Relaxed crystal structures

ThZrTe6 (Pm), relaxed in r2SCAN+rVV10:
{"group": "Pm", "cell": {"a": 6.08, "b": 4.191, "c": 10.423, "beta": 97.53}, "sites": [["Zr", "1a", 0.207, 0, 0.318], ["Te", "1a", 0.0663, 0, 0.8148], ["Te", "1a", 0.6159, 0, 0.842], ["Te", "1a", 0.725, 0, 0.4129], ["Th", "1b", 0.7768, 0.5, 0.6408], ["Te", "1b", 0.9427, 0.5, 0.1608], ["Te", "1b", 0.3898, 0.5, 0.1524], ["Te", "1b", 0.2522, 0.5, 0.5272]]}
